Relaxed structures: Ti4PdS8

One point defect at a time was put into Ti4PdS8: S vacancy (site 2 of 3); Pd interstitial. The perfect cell has 26 atoms. Its lattice was held, and the atoms relaxed.

Ti4PdS8 (C2/m), relaxed in r2SCAN:
{"group": "C2/m", "cell": {"a": 11.801, "b": 6.875, "c": 8.291, "beta": 134.4}, "sites": [["Pd", "2a", 0, 0, 0], ["S", "4i", 0.0322, 0, 0.3306], ["S", "4i", 0.0371, 0.5, 0.3315], ["S", "8j", 0.2149, 0.2494, 0.1708], ["Ti", "4h", 0, 0.2555, 0.5], ["Ti", "4i", 0.2422, 0.5, 0.9982]]}

Ti4PdS8 (C2/m), relaxed in PBEsol:
{"group": "C2/m", "cell": {"a": 11.585, "b": 6.749, "c": 8.14, "beta": 134.43}, "sites": [["Pd", "2a", 0, 0, 0], ["S", "4i", 0.0368, 0, 0.3336], ["S", "4i", 0.0413, 0.5, 0.3308], ["S", "8j", 0.2118, 0.2518, 0.1719], ["Ti", "4h", 0, 0.2575, 0.5], ["Ti", "4i", 0.243, 0.5, 0.9962]]}

A neutral S vacancy (site 2 of 3) in Ti4PdS8 (C2/m), 26-atom cell, relaxed in r2SCAN:
25
Lattice="0 6.8748 0 -5.8211 0 5.9036 6.0279 0 5.8953" pbc="T T T"
S 1.066 1.718 1.53
S 1.066 5.156 1.53
Ti -2.841 1.786 2.896
Ti -0.037 3.437 2.883
Ti -2.841 5.089 2.896
Ti 0.053 0 2.992
Ti 2.842 1.877 3.091
Ti 2.842 4.998 3.091
S 2.063 0 4.347
S -3.875 3.437 4.347
S -3.766 0 4.4
S -0.953 1.713 4.377
S -0.953 5.162 4.377
S 1.965 3.437 4.495
Pd 0.002 3.437 5.954
S 4.109 3.437 7.324
S 4.117 0 7.426
S 1.143 1.681 7.412
S 1.143 5.194 7.412
S -1.911 3.437 7.525
Ti 0.481 0 8.917
Ti 0.205 3.437 8.879
S -0.844 1.644 10.131
S -0.844 5.231 10.131
Pd 0.182 0 11.76

A neutral S vacancy (site 2 of 3) in Ti4PdS8 (C2/m), 26-atom cell, relaxed in PBEsol:
25
Lattice="0 6.749 0 -5.7134 0 5.7976 5.9126 0 5.7857" pbc="T T T"
S 1.04 1.698 1.452
S 1.04 5.051 1.452
Ti -2.789 1.761 2.848
Ti -0.036 3.374 2.838
Ti -2.789 4.988 2.848
Ti 0.047 0 2.931
Ti 2.785 1.814 3.02
Ti 2.785 4.935 3.02
S -3.683 0 4.35
S 2.009 0 4.334
S -0.94 1.67 4.339
S -3.798 3.374 4.326
S -0.94 5.078 4.339
S 1.95 3.374 4.43
Pd 0.007 3.374 5.846
S 4.031 3.374 7.141
S 1.13 1.642 7.231
S 1.13 5.107 7.231
S 4.014 0 7.251
S -1.89 3.374 7.355
Ti 0.46 0 8.744
Ti 0.218 3.374 8.716
S -0.834 1.624 9.985
S -0.834 5.125 9.985
Pd 0.176 0 11.548

A neutral Pd interstitial in Ti4PdS8 (C2/m), 26-atom cell, relaxed in r2SCAN:
{"group": "P-1", "cell": {"a": 6.875, "b": 8.291, "c": 8.431, "alpha": 90.23, "beta": 90.0, "gamma": 90.0}, "sites": [["Pd", "1c", 0, 0.5, 0], ["Pd", "2i", 0.2561, 0.2472, 0.2546], ["S", "2i", 0.0003, 0.2023, 0.0353], ["S", "2i", 0.0004, 0.2928, 0.4635], ["S", "2i", 0.2502, 0.4561, 0.7874], ["S", "2i", 0.2517, 0.0428, 0.7122], ["S", "2i", 0.2517, 0.9514, 0.2842], ["S", "2i", 0.2523, 0.5481, 0.2182], ["S", "2i", 0.499, 0.7057, 0.5329], ["S", "2i", 0.4993, 0.2064, 0.0367], ["Ti", "2i", 0.0061, 0.2447, 0.7448], ["Ti", "2i", 0.2492, 0.505, 0.5069], ["Ti", "2i", 0.2536, 0.9951, 0.9931], ["Ti", "2i", 0.4956, 0.2496, 0.7517]]}

A neutral Pd interstitial in Ti4PdS8 (C2/m), 26-atom cell, relaxed in PBEsol:
{"group": "P-1", "cell": {"a": 6.749, "b": 8.14, "c": 8.272, "alpha": 90.2, "beta": 90.0, "gamma": 90.0}, "sites": [["Pd", "1c", 0, 0.5, 0], ["Pd", "2i", 0.2564, 0.2468, 0.2552], ["S", "2i", 0.0007, 0.7961, 0.9609], ["S", "2i", 0.0019, 0.7114, 0.5394], ["S", "2i", 0.2514, 0.9528, 0.2892], ["S", "2i", 0.252, 0.0377, 0.7077], ["S", "2i", 0.2527, 0.4604, 0.7907], ["S", "2i", 0.2531, 0.5464, 0.2152], ["S", "2i", 0.4962, 0.7099, 0.5353], ["S", "2i", 0.4986, 0.7893, 0.9598], ["Ti", "2i", 0.0085, 0.2447, 0.7459], ["Ti", "2i", 0.2486, 0.5023, 0.5066], ["Ti", "2i", 0.2543, 0.9964, 0.9937], ["Ti", "2i", 0.4945, 0.2484, 0.7521]]}
